Crystal record: ScNbN2 (P3m1)

This crystal was modelled from ScNbN2 (P63/mmc; itself a constructed crystal) by rearranging the Sc and Nb atoms into a pattern of space group P3m1.

VASP relaxed the cell in r2SCAN, with PBE PAW potentials (N, Sc_sv, Nb_sv), a 520 eV cutoff, Gaussian smearing of 0.1 eV. A copy was also relaxed with PBEsol (Quantum ESPRESSO) and the machine-learned potential PET-OMAD-S.

Computing times, on virtual CPUs of a shared Intel Xeon server
Method | k-points | One run
r2SCAN (VASP) | 11×11×2 | not given
r2SCAN (GPAW) | 11×11×2 | 14 min on 8 CPUs
PBEsol (Quantum ESPRESSO) | 11×11×2 | not given
TASK (VASP) | 11×11×2 | not given
revTPSS (VASP) | 11×11×2 | not given
HSE06 (VASP) | 6×6×1 | not given
N12-SX (VASP) | 6×6×1 | not given
PET-OMAD-S | n/a | under 1 s on 1 CPU
One run is the wall time to compute the 16-atom cell from scratch, at fixed geometry with those k-points, plus any analysis of its bands, orbitals and charges, which differs between methods.

A machine-learned potential finds that this structure, once disturbed, distorts and gains at least 6 meV per atom. The density of states is a broadened average over interpolated bands, and can be 20% or more from the value at the Fermi level itself.

The crystal is trigonal (P3m1). Its primitive cell in extended XYZ format, in Å:
16
Lattice="3.0842 0 0 -1.5421 2.671 0 0 0 21.3684" pbc="T T T"
N 0 1.781 6.67
N 0 1.781 17.372
N 1.542 0.89 4.038
N 1.542 0.89 14.656
N 1.542 0.89 1.297
N 1.542 0.89 11.993
N 0 1.781 9.423
N 0 1.781 20.037
Sc 0 0 0.03
Sc 0 0 5.366
Sc 0 1.781 2.7
Sc 1.542 0.89 8.013
Nb 0 0 10.617
Nb 0 0 16.011
Nb 0 1.781 13.317
Nb 1.542 0.89 18.723

At 0 K, PET-OMAD-S finds it unstable, with imaginary vibration in a supercell of 64 atoms (down to 213i cm⁻¹). In r2SCAN another ordering, of space group P63/mmc, lies 238 meV/atom lower.

Property | Method and value
Formation energy (eV/atom) | r2SCAN gives −1.674, PBEsol gives −1.651, PET-OMAD-S gives −1.650
Volume per atom (Å³) | r2SCAN gives 11.00, PBEsol gives 10.72, PET-OMAD-S gives 10.74
Bulk modulus (GPa) | PET-OMAD-S gives 243
Density of states within 0.4 eV of E_F (states/eV per atom) | r2SCAN gives 0.26, PBEsol gives 0.28

It has no band gap in r2SCAN, and the states at the Fermi level are mainly Nb d.